Relaxed structures: amorphous Al0.8Ga0.2O1.09N0.27 on GaN

The learned potential PET-MAD made the insulator by melting and quenching. DFT then relaxed each cell, the stacks only partly.

A periodic stack with two interfaces, and hydrogen caps where the channel is cut (Al48Ga132H18N138O72), relaxed in r2SCAN:
408
Lattice="9.5674 5.5237 0 -9.5674 5.5237 0 0 0 47.9785" pbc="T T T"
Ga -1.599 2.711 0.036
Ga 6.367 5.504 0
Ga -1.585 8.324 0.026
Ga 1.556 2.738 0.062
Ga -0.005 5.523 0.061
Ga 3.197 5.504 0.14
Ga 1.624 8.315 0.055
N 4.788 4.546 0.644
N -4.761 4.603 0.6
N -1.585 4.574 0.64
N -3.156 7.328 0.593
N -6.373 7.359 0.568
N 0.015 7.381 0.621
N -0.014 1.845 0.711
N -7.93 4.626 0.674
N 1.587 4.599 0.675
N 7.959 4.626 0.671
N 6.364 7.335 0.652
N 3.2 7.367 0.66
Ga -0.005 1.839 2.622
Ga -7.964 4.615 2.597
Ga -4.781 4.606 2.564
Ga -1.6 4.598 2.592
Ga 1.591 4.601 2.621
Ga 4.793 4.586 2.588
Ga 7.97 4.612 2.599
Ga -6.37 7.362 2.557
Ga -3.188 7.358 2.558
Ga 0 7.373 2.595
Ga 3.193 7.373 2.607
Ga 6.374 7.358 2.595
N 0 0 3.237
N -4.784 2.762 3.237
N -1.595 2.762 3.237
N 1.595 2.762 3.237
N 4.784 2.762 3.237
N -6.378 5.524 3.237
N -3.189 5.524 3.237
N 0 5.524 3.237
N 3.189 5.524 3.237
N 6.378 5.524 3.237
N -1.595 8.286 3.237
N 1.595 8.286 3.237
Ga 0 0 5.194
Ga -4.784 2.762 5.194
Ga -1.595 2.762 5.194
Ga 1.595 2.762 5.194
Ga 4.784 2.762 5.194
Ga -6.378 5.524 5.194
Ga -3.189 5.524 5.194
Ga 0 5.524 5.194
Ga 3.189 5.524 5.194
Ga 6.378 5.524 5.194
Ga -1.595 8.286 5.194
Ga 1.595 8.286 5.194
N -3.189 1.841 5.835
N 0 1.841 5.835
N 3.189 1.841 5.835
N -7.973 4.603 5.835
N -4.784 4.603 5.835
N -1.595 4.603 5.835
N 1.595 4.603 5.835
N 4.784 4.603 5.835
N 7.973 4.603 5.835
N -3.189 7.365 5.835
N 0 7.365 5.835
N 3.189 7.365 5.835
Ga -3.189 1.841 7.792
Ga 0 1.841 7.792
Ga 3.189 1.841 7.792
Ga -7.973 4.603 7.792
Ga -4.784 4.603 7.792
Ga -1.595 4.603 7.792
Ga 1.595 4.603 7.792
Ga 4.784 4.603 7.792
Ga 7.973 4.603 7.792
Ga -3.189 7.365 7.792
Ga 0 7.365 7.792
Ga 3.189 7.365 7.792
N 0 0 8.432
N -4.784 2.762 8.432
N -1.595 2.762 8.432
N 1.595 2.762 8.432
N 4.784 2.762 8.432
N -6.378 5.524 8.432
N -3.189 5.524 8.432
N 0 5.524 8.432
N 3.189 5.524 8.432
N 6.378 5.524 8.432
N -1.595 8.286 8.432
N 1.595 8.286 8.432
Ga 0 0 10.389
Ga -4.784 2.762 10.389
Ga -1.595 2.762 10.389
Ga 1.595 2.762 10.389
Ga 4.784 2.762 10.389
Ga -6.378 5.524 10.389
Ga -3.189 5.524 10.389
Ga 0 5.524 10.389
Ga 3.189 5.524 10.389
Ga 6.378 5.524 10.389
Ga -1.595 8.286 10.389
Ga 1.595 8.286 10.389
N -3.189 1.841 11.029
N 0 1.841 11.029
N 3.189 1.841 11.029
N -7.973 4.603 11.029
N -4.784 4.603 11.029
N -1.595 4.603 11.029
N 1.595 4.603 11.029
N 4.784 4.603 11.029
N 7.973 4.603 11.029
N -3.189 7.365 11.029
N 0 7.365 11.029
N 3.189 7.365 11.029
H -3.189 1.841 12.049
H 0 1.841 12.049
H 3.189 1.841 12.049
H -7.973 4.603 12.049
H -1.595 4.603 12.049
H 4.784 4.603 12.049
H -3.189 7.365 12.049
H 0 7.365 12.049
H 3.189 7.365 12.049
H -3.189 1.841 16.009
H 0 1.841 16.009
H 3.189 1.841 16.009
H -7.973 4.603 16.009
H -1.595 4.603 16.009
H 4.784 4.603 16.009
H -3.189 7.365 16.009
H 0 7.365 16.009
H 3.189 7.365 16.009
N -3.189 1.841 17.029
N 0 1.841 17.029
N 3.189 1.841 17.029
N -7.973 4.603 17.029
N -4.784 4.603 17.029
N -1.595 4.603 17.029
N 1.595 4.603 17.029
N 4.784 4.603 17.029
N 7.973 4.603 17.029
N -3.189 7.365 17.029
N 0 7.365 17.029
N 3.189 7.365 17.029
Ga 0 0 17.669
Ga -4.784 2.762 17.669
Ga -1.595 2.762 17.669
Ga 1.595 2.762 17.669
Ga 4.784 2.762 17.669
Ga -6.378 5.524 17.669
Ga -3.189 5.524 17.669
Ga 0 5.524 17.669
Ga 3.189 5.524 17.669
Ga 6.378 5.524 17.669
Ga -1.595 8.286 17.669
Ga 1.595 8.286 17.669
N 0 0 19.626
N -4.784 2.762 19.626
N -1.595 2.762 19.626
N 1.595 2.762 19.626
N 4.784 2.762 19.626
N -6.378 5.524 19.626
N -3.189 5.524 19.626
N 0 5.524 19.626
N 3.189 5.524 19.626
N 6.378 5.524 19.626
N -1.595 8.286 19.626
N 1.595 8.286 19.626
Ga -3.189 1.841 20.266
Ga 0 1.841 20.266
Ga 3.189 1.841 20.266
Ga -7.973 4.603 20.266
Ga -4.784 4.603 20.266
Ga -1.595 4.603 20.266
Ga 1.595 4.603 20.266
Ga 4.784 4.603 20.266
Ga 7.973 4.603 20.266
Ga -3.189 7.365 20.266
Ga 0 7.365 20.266
Ga 3.189 7.365 20.266
N -3.189 1.841 22.223
N 0 1.841 22.223
N 3.189 1.841 22.223
N -7.973 4.603 22.223
N -4.784 4.603 22.223
N -1.595 4.603 22.223
N 1.595 4.603 22.223
N 4.784 4.603 22.223
N 7.973 4.603 22.223
N -3.189 7.365 22.223
N 0 7.365 22.223
N 3.189 7.365 22.223
Ga 0 0 22.863
Ga -4.784 2.762 22.863
Ga -1.595 2.762 22.863
Ga 1.595 2.762 22.863
Ga 4.784 2.762 22.863
Ga -6.378 5.524 22.863
Ga -3.189 5.524 22.863
Ga 0 5.524 22.863
Ga 3.189 5.524 22.863
Ga 6.378 5.524 22.863
Ga -1.595 8.286 22.863
Ga 1.595 8.286 22.863
N 0 0 24.82
N -4.784 2.762 24.82
N -1.595 2.762 24.82
N 1.595 2.762 24.82
N 4.784 2.762 24.82
N -6.378 5.524 24.82
N -3.189 5.524 24.82
N 0 5.524 24.82
N 3.189 5.524 24.82
N 6.378 5.524 24.82
N -1.595 8.286 24.82
N 1.595 8.286 24.82
Ga 3.19 1.844 25.445
Ga -7.973 4.608 25.428
Ga -4.788 4.6 25.445
Ga 1.607 4.606 25.448
Ga -0.006 7.374 25.443
Ga 3.196 7.372 25.448
Ga -0.001 1.847 25.464
Ga -1.594 4.586 25.469
Ga 4.784 4.607 25.493
Ga 7.949 4.61 25.504
Ga -3.197 7.37 25.472
Ga 6.391 7.354 25.532
N 0.027 1.846 27.412
N 3.175 1.841 27.381
N -7.979 4.631 27.359
N -4.8 4.635 27.384
N -1.587 4.569 27.44
N 1.619 4.621 27.393
N 4.743 4.598 27.439
N -3.222 7.369 27.44
N -0.026 7.402 27.382
N 3.197 7.419 27.366
N -3.143 1.827 27.5
N 7.908 4.625 27.486
Ga 1.62 2.781 28.014
Ga -6.392 5.537 27.992
Ga -3.209 5.501 27.973
Ga 0.025 5.541 27.957
Ga 9.552 5.515 27.989
Ga 3.19 5.593 28.046
Ga 1.592 8.335 27.952
Ga -4.764 2.805 28.102
Ga 4.726 2.76 28.076
Ga -1.624 8.315 28.066
Ga -1.539 2.724 28.173
Ga 6.287 5.521 28.314
O 1.408 8.478 29.825
O 0.134 10.92 29.823
O 4.373 2.644 29.931
N -4.7 2.907 29.932
O 1.776 2.896 29.899
O -3.07 5.374 29.888
O -6.542 5.632 29.871
N 0.078 5.639 29.869
O 3.012 6.12 29.855
O -1.799 7.978 29.903
O -0.905 2.6 30.038
N 5.774 5.414 30.127
Al -1.608 6.257 30.358
Al 1.483 6.813 30.453
Al 4.625 6.79 30.648
Al 2.93 1.734 30.737
Ga 0.375 3.908 30.686
Al -7.945 4.65 30.688
Al -4.242 4.348 30.837
Al -0.37 1.098 31.007
Al 5.037 3.956 30.954
O 1.34 0.916 31.679
Al -1.865 8.438 31.698
O -1.399 6.722 32.009
O 3.861 4.624 32.12
O -3.586 8.494 32.123
O 2.394 9.585 32.103
O -0.981 9.822 32.122
O 1.773 6.748 32.187
O 4.344 7.205 32.417
O -1.19 1.42 32.508
N 0.597 4.267 32.532
O -4.253 4.712 32.467
O -6.06 7.283 32.461
Al 2.245 5.07 32.814
Al 2.824 8.112 32.852
Al -0.546 5.698 33.201
Al 8.044 5.369 33.397
Al 4.716 5.734 33.416
Al -7.485 6.564 33.362
Al -4.574 7.666 33.425
Ga -0.681 2.885 33.639
O -1.75 4.446 33.657
Al -3.461 4.821 34.021
N 6.346 5.384 34
O 0.897 1.983 34.298
O 3.118 5.541 34.272
N -3.441 6.628 34.462
N -0.18 6.847 34.511
O 2.48 8.487 34.556
O -0.45 10.611 34.846
O -6.733 5.977 34.864
O 4.211 2.819 34.953
O -1.53 2.154 35.175
O -4.342 3.858 35.242
Al -1.773 6.889 35.335
Ga -6.126 4.362 35.391
Al 1.08 7.73 35.408
Ga 6.609 6.3 35.621
Al -0.138 1.175 35.719
Al -4.049 7.565 35.997
Ga 3.362 5.661 36.122
O -2.399 8.47 36.078
Al 2.892 2.288 36.18
N 4.918 6.616 36.364
Al -1.058 9.658 36.364
O 1.958 6.762 36.6
O -2.087 5.855 36.686
O 0.418 8.729 36.726
O 1.205 1.7 36.849
O 2.717 4.037 36.851
Ga -4.549 2.803 37.042
N 7.967 5.797 36.991
O -5.958 4.108 37.265
N -5.288 7.043 37.333
Al 1.406 7.42 38.131
Al -1.609 6.233 38.251
Al -5.859 5.537 38.355
Ga 7.374 6.591 38.546
Al 0.968 1.672 38.601
Al 2.665 4.332 38.622
N -3.567 2.666 38.657
O -0.153 7.011 38.802
O -2.526 7.66 38.902
O -7.526 5.851 39.043
O 2.399 6.02 39.048
O 4.285 3.802 39.06
Ga -4.383 7.59 39.056
O 1.301 3.355 39.24
O -1.61 4.741 39.214
O -0.665 1.913 39.315
O 2.115 8.42 39.435
O -0.355 9.854 39.365
Al -3.269 4.286 39.709
N -4.604 5.636 39.778
Al -1.056 8.33 39.753
Al -0.401 3.616 39.935
Al 1.292 9.958 39.928
O 6.147 5.702 40.11
Al 5.675 7.375 40.309
Al 2.727 7.013 40.503
Al 4.965 4.364 40.592
O -2.833 3.052 41.025
O -4.27 8.17 41.034
O 4.242 7.773 41.225
O 3.585 5.232 41.266
N -0.905 7.89 41.477
Al -4.337 6.475 41.63
O 1.652 10.046 41.578
N -0.488 4.246 41.675
O -2.845 5.518 41.862
Ga -0.976 6.114 41.909
O 1.89 7.107 42.103
Al -2.35 3.909 42.498
Al 1.523 8.808 42.707
Ga 2.779 5.558 42.869
Al 4.378 8.004 42.992
Ga 0.434 3.478 43.101
O -5.089 6.356 43.219
Al -1.344 8.409 43.152
O -3.669 3.145 43.549
O 3.05 8.916 43.738
O -2.694 9.292 43.73
O 0.041 1.884 43.755
O 4.224 6.405 43.791
O -1.246 6.734 43.834
N 1.778 4.457 43.856
O 0.196 9.05 43.855
O -1.563 4.112 44.142
Ga -5.098 6.729 44.933
Al -1.346 5.576 45.087
Al -2.988 3.38 45.236
Al -3.113 9.22 45.372
Al -0.081 1.762 45.458
Al -6.304 3.672 45.457
Al 4.558 6.312 45.515
Al 0.109 9.483 45.537
Al 1.622 4.602 45.604
O -2.857 5.129 46.046
O -6.026 5.373 45.996
N -4.482 8.11 45.956
N 4.792 8.156 46.017
N 0.116 0.114 46.143
O 5.965 5.336 46.099
O -1.679 2.482 46.157
O 1.201 2.954 46.223
O 0.101 5.488 46.153
O 3.079 5.505 46.233
O -1.473 8.696 46.161
O 1.675 8.677 46.18
Ga -4.768 8.24 47.813
Ga -4.761 2.748 47.941
Ga -6.361 5.526 47.905
Ga -3.157 5.488 47.908
Ga 0.015 0.026 47.973

A periodic stack with two interfaces, and hydrogen caps where the channel is cut (Al48Ga132H18N138O72), relaxed in r2SCAN:
408
Lattice="9.5674 5.5237 0 -9.5674 5.5237 0 0 0 47.6831" pbc="T T T"
Ga -6.487 5.522 0.02
Ga -0.078 5.476 0.045
Ga 9.48 5.515 0.03
Ga -1.688 2.661 0.115
Ga 6.321 5.433 0.091
Ga 3.101 5.454 0.06
Ga 4.689 8.207 0.175
N -3.243 7.313 0.463
N 3.096 1.831 0.612
N 1.505 4.533 0.641
N -4.865 4.584 0.599
N 1.519 10.108 0.647
N -0.074 1.812 0.707
N -1.652 4.536 0.674
N 4.699 4.52 0.657
N -0.028 7.309 0.652
N 3.092 7.306 0.7
N 6.28 7.28 0.732
N -1.641 10.088 0.715
Ga -3.199 7.363 2.531
Ga 0 1.84 2.619
Ga 3.175 1.849 2.57
Ga -4.794 4.611 2.587
Ga -1.598 4.597 2.61
Ga 1.58 4.589 2.588
Ga 4.771 4.59 2.598
Ga 0.003 7.36 2.591
Ga 3.167 7.355 2.623
Ga 6.371 7.35 2.648
Ga -1.594 10.125 2.623
Ga 1.582 10.123 2.59
N 0 0 3.237
N -4.784 2.762 3.237
N -1.595 2.762 3.237
N 1.595 2.762 3.237
N 4.784 2.762 3.237
N -6.378 5.524 3.237
N -3.189 5.524 3.237
N 0 5.524 3.237
N 3.189 5.524 3.237
N 6.378 5.524 3.237
N -1.595 8.286 3.237
N 1.595 8.286 3.237
Ga 0 0 5.194
Ga -4.784 2.762 5.194
Ga -1.595 2.762 5.194
Ga 1.595 2.762 5.194
Ga 4.784 2.762 5.194
Ga -6.378 5.524 5.194
Ga -3.189 5.524 5.194
Ga 0 5.524 5.194
Ga 3.189 5.524 5.194
Ga 6.378 5.524 5.194
Ga -1.595 8.286 5.194
Ga 1.595 8.286 5.194
N -3.189 1.841 5.835
N 0 1.841 5.835
N 3.189 1.841 5.835
N -7.973 4.603 5.835
N -4.784 4.603 5.835
N -1.595 4.603 5.835
N 1.595 4.603 5.835
N 4.784 4.603 5.835
N 7.973 4.603 5.835
N -3.189 7.365 5.835
N 0 7.365 5.835
N 3.189 7.365 5.835
Ga -3.189 1.841 7.792
Ga 0 1.841 7.792
Ga 3.189 1.841 7.792
Ga -7.973 4.603 7.792
Ga -4.784 4.603 7.792
Ga -1.595 4.603 7.792
Ga 1.595 4.603 7.792
Ga 4.784 4.603 7.792
Ga 7.973 4.603 7.792
Ga -3.189 7.365 7.792
Ga 0 7.365 7.792
Ga 3.189 7.365 7.792
N 0 0 8.432
N -4.784 2.762 8.432
N -1.595 2.762 8.432
N 1.595 2.762 8.432
N 4.784 2.762 8.432
N -6.378 5.524 8.432
N -3.189 5.524 8.432
N 0 5.524 8.432
N 3.189 5.524 8.432
N 6.378 5.524 8.432
N -1.595 8.286 8.432
N 1.595 8.286 8.432
Ga 0 0 10.389
Ga -4.784 2.762 10.389
Ga -1.595 2.762 10.389
Ga 1.595 2.762 10.389
Ga 4.784 2.762 10.389
Ga -6.378 5.524 10.389
Ga -3.189 5.524 10.389
Ga 0 5.524 10.389
Ga 3.189 5.524 10.389
Ga 6.378 5.524 10.389
Ga -1.595 8.286 10.389
Ga 1.595 8.286 10.389
N -3.189 1.841 11.029
N 0 1.841 11.029
N 3.189 1.841 11.029
N -7.973 4.603 11.029
N -4.784 4.603 11.029
N -1.595 4.603 11.029
N 1.595 4.603 11.029
N 4.784 4.603 11.029
N 7.973 4.603 11.029
N -3.189 7.365 11.029
N 0 7.365 11.029
N 3.189 7.365 11.029
H -3.189 1.841 12.049
H 0 1.841 12.049
H 3.189 1.841 12.049
H -7.973 4.603 12.049
H -1.595 4.603 12.049
H 4.784 4.603 12.049
H -3.189 7.365 12.049
H 0 7.365 12.049
H 3.189 7.365 12.049
H -3.189 1.841 16.009
H 0 1.841 16.009
H 3.189 1.841 16.009
H -7.973 4.603 16.009
H -1.595 4.603 16.009
H 4.784 4.603 16.009
H -3.189 7.365 16.009
H 0 7.365 16.009
H 3.189 7.365 16.009
N -3.189 1.841 17.029
N 0 1.841 17.029
N 3.189 1.841 17.029
N -7.973 4.603 17.029
N -4.784 4.603 17.029
N -1.595 4.603 17.029
N 1.595 4.603 17.029
N 4.784 4.603 17.029
N 7.973 4.603 17.029
N -3.189 7.365 17.029
N 0 7.365 17.029
N 3.189 7.365 17.029
Ga 0 0 17.669
Ga -4.784 2.762 17.669
Ga -1.595 2.762 17.669
Ga 1.595 2.762 17.669
Ga 4.784 2.762 17.669
Ga -6.378 5.524 17.669
Ga -3.189 5.524 17.669
Ga 0 5.524 17.669
Ga 3.189 5.524 17.669
Ga 6.378 5.524 17.669
Ga -1.595 8.286 17.669
Ga 1.595 8.286 17.669
N 0 0 19.626
N -4.784 2.762 19.626
N -1.595 2.762 19.626
N 1.595 2.762 19.626
N 4.784 2.762 19.626
N -6.378 5.524 19.626
N -3.189 5.524 19.626
N 0 5.524 19.626
N 3.189 5.524 19.626
N 6.378 5.524 19.626
N -1.595 8.286 19.626
N 1.595 8.286 19.626
Ga -3.189 1.841 20.266
Ga 0 1.841 20.266
Ga 3.189 1.841 20.266
Ga -7.973 4.603 20.266
Ga -4.784 4.603 20.266
Ga -1.595 4.603 20.266
Ga 1.595 4.603 20.266
Ga 4.784 4.603 20.266
Ga 7.973 4.603 20.266
Ga -3.189 7.365 20.266
Ga 0 7.365 20.266
Ga 3.189 7.365 20.266
N -3.189 1.841 22.223
N 0 1.841 22.223
N 3.189 1.841 22.223
N -7.973 4.603 22.223
N -4.784 4.603 22.223
N -1.595 4.603 22.223
N 1.595 4.603 22.223
N 4.784 4.603 22.223
N 7.973 4.603 22.223
N -3.189 7.365 22.223
N 0 7.365 22.223
N 3.189 7.365 22.223
Ga 0 0 22.863
Ga -4.784 2.762 22.863
Ga -1.595 2.762 22.863
Ga 1.595 2.762 22.863
Ga 4.784 2.762 22.863
Ga -6.378 5.524 22.863
Ga -3.189 5.524 22.863
Ga 0 5.524 22.863
Ga 3.189 5.524 22.863
Ga 6.378 5.524 22.863
Ga -1.595 8.286 22.863
Ga 1.595 8.286 22.863
N 0 0 24.82
N -4.784 2.762 24.82
N -1.595 2.762 24.82
N 1.595 2.762 24.82
N 4.784 2.762 24.82
N -6.378 5.524 24.82
N -3.189 5.524 24.82
N 0 5.524 24.82
N 3.189 5.524 24.82
N 6.378 5.524 24.82
N -1.595 8.286 24.82
N 1.595 8.286 24.82
Ga -7.974 4.615 25.444
Ga -4.78 4.598 25.449
Ga 1.594 4.615 25.444
Ga 0.008 7.371 25.436
Ga 0.01 1.834 25.452
Ga 3.204 1.863 25.473
Ga -1.582 4.61 25.487
Ga 4.796 4.599 25.461
Ga 7.983 4.616 25.483
Ga -3.187 7.385 25.466
Ga 3.208 7.375 25.488
Ga 6.377 7.358 25.477
N 0.111 7.415 27.34
N -3.142 1.855 27.42
N 0.077 1.855 27.386
N 3.256 1.936 27.44
N -4.737 4.636 27.382
N 4.843 4.634 27.38
N -7.904 4.673 27.375
N 1.63 4.672 27.368
N 8.062 4.668 27.422
N -3.129 7.443 27.387
N -1.522 4.641 27.499
N 3.301 7.423 27.487
Ga -1.525 2.75 27.996
Ga 1.634 2.843 27.986
Ga 3.255 5.546 27.984
Ga -6.313 5.601 27.959
Ga -3.144 5.61 27.984
Ga -1.474 8.32 28.042
Ga 1.68 8.359 27.986
Ga -4.654 2.847 28.127
Ga 6.442 5.503 28.11
Ga -9.478 5.551 28.101
Ga 0.083 5.636 28.068
Ga 4.875 2.85 28.154
O -1.451 2.214 29.793
O 1.231 3.123 29.805
O 3.182 5.198 29.804
O -6.298 5.712 29.834
O -3.531 5.712 29.757
N -1.212 8.29 29.85
O 1.664 8.673 29.817
O 0.522 5.978 29.887
O -4.07 2.989 29.995
N 6.278 5.407 30.005
O -8.971 5.791 29.983
N 4.97 2.901 30.122
Al 6.585 7.14 30.549
Al 0.147 1.91 30.566
Al -7.601 4.73 30.611
Al 1.619 4.733 30.566
Al -4.907 6.635 30.568
Al 0.308 7.681 30.627
Al 4.651 4.782 30.734
Ga -2.723 8.823 30.67
Al -3.604 4.448 31.038
O -2.074 4.713 31.965
N -4.523 5.739 32.094
O -2.817 2.1 32.222
O -0.057 2.244 32.204
O -7.013 4.476 32.243
O 1.787 4.667 32.222
O 0.697 8.064 32.238
N 4.715 5.478 32.387
O -2.531 8.057 32.395
Al -1.403 3.195 32.746
Al -2.841 6.277 32.773
Ga 3.096 5.308 33.323
Al 6.026 6.351 33.313
Al 1.99 8.554 33.271
Al -5.673 5.044 33.48
Al -2.316 9.168 33.866
O -4.356 3.823 33.959
N 7.524 5.514 34.117
O 2.453 6.984 34.053
O -5.8 6.746 34.38
N -1.324 3.361 34.543
O -6.665 3.88 34.603
N -2.817 6.083 34.603
O 5.785 3.353 34.707
O -0.968 8.303 34.687
Al 2.632 2.531 34.753
O 2.866 4.21 34.77
O 5.389 6.859 34.899
Al -0.673 1.289 34.985
Al -2.939 4.233 34.954
Al -4.223 7.287 35.199
Al 4.367 8.324 35.31
N 1.037 2.232 35.495
O 0.43 5.725 35.504
Al 0.189 3.914 35.558
Ga -1.275 6.65 35.616
O -9.214 5.401 35.657
Al 1.801 6.879 35.736
Al 6.569 5.752 35.804
Al -0.359 9.388 35.924
O -3.911 3.834 36.429
O -1.767 1.444 36.459
O 0.862 8.272 36.497
N 3.351 7.476 36.702
O -1.827 9.81 36.732
Ga 1.327 0.941 36.947
O -4.582 7.336 36.878
O -0.322 3.817 37.231
O 5.598 5.47 37.322
N -1.799 6.421 37.407
Ga 2.343 8.997 37.438
N -7.073 5.324 37.809
Al 4.026 6.116 37.809
Al -1.224 2.298 37.911
Al -3.27 7.295 37.964
Al -3.697 4.241 38.113
Al 7.042 4.828 38.175
Al -0.97 5.071 38.253
O 2.719 5.154 38.346
O 0.403 1.698 38.508
O -2.175 3.683 38.733
O -5.193 3.818 38.941
O -2.948 8.783 38.972
Al -5.842 5.508 39.1
O -3.98 5.947 39.062
N 7.691 6.261 39.22
O 1.914 8.208 39.151
O 0.128 5.69 39.499
O 4.636 6.737 39.486
Al 1.814 4.986 39.776
Al 3.53 8.07 39.876
Ga 0.544 7.476 40.136
Ga -0.204 1.179 40.185
Al 6.196 6.402 40.241
O 2.031 3.516 40.65
Al -2.499 8.804 40.657
Al -3.828 5.871 40.938
O -5.704 5.987 40.875
O 1.963 6.384 41.023
O 6.442 4.829 41.218
N -0.697 8.504 41.158
O -2.944 4.521 41.446
O -8.633 5.635 41.369
O 3.472 8.829 41.369
O -3.034 7.345 41.473
O -0.491 2.566 41.555
O 6.388 7.278 41.727
Al -6.959 5.742 42.12
Ga 1.239 3.104 42.169
Al -2.211 3.192 42.288
Ga -0.346 10.107 42.436
Al -1.497 7.369 42.632
Al 6.482 5.797 42.744
Al 1.866 6.342 42.748
Al -5.421 3.184 42.888
O 2.304 1.712 43.2
O 1.621 4.624 43.313
O 0.384 7.054 43.381
O -6.231 4.711 43.47
O -3.835 3.144 43.619
O 5.101 5.194 43.556
N 8.122 5.998 43.587
O 3.184 7.296 43.555
O -1.541 8.881 43.587
O -2.084 6.168 43.681
O -1.248 3.436 43.937
O 0.801 9.772 43.88
Al 0.188 8.245 44.668
Al -7.339 4.432 44.832
Al -1.543 5.032 44.756
Al -0.69 1.791 44.87
Al 2.702 1.849 44.973
Ga 7.891 4.67 45.01
Ga 4.63 4.53 45.106
Ga 1.445 4.505 45.162
Al -3.403 3.12 45.265
Al 3.206 7.209 45.305
N 1.16 2.679 45.645
O 4.155 2.754 45.661
O -0.122 5.365 45.832
N 3.044 5.438 45.819
O -6.779 5.781 45.836
N 1.838 8.352 45.762
O -0.336 0.255 45.925
O -2.98 4.755 45.872
O -2.037 2.255 46.016
O 6.27 4.801 46.023
O 4.682 7.978 45.994
O -0.995 8.592 45.974
Ga 1.439 2.702 47.591
Ga 4.669 2.712 47.574
Ga -3.223 5.412 47.619
Ga 1.535 8.276 47.637
Ga -1.581 8.282 47.675
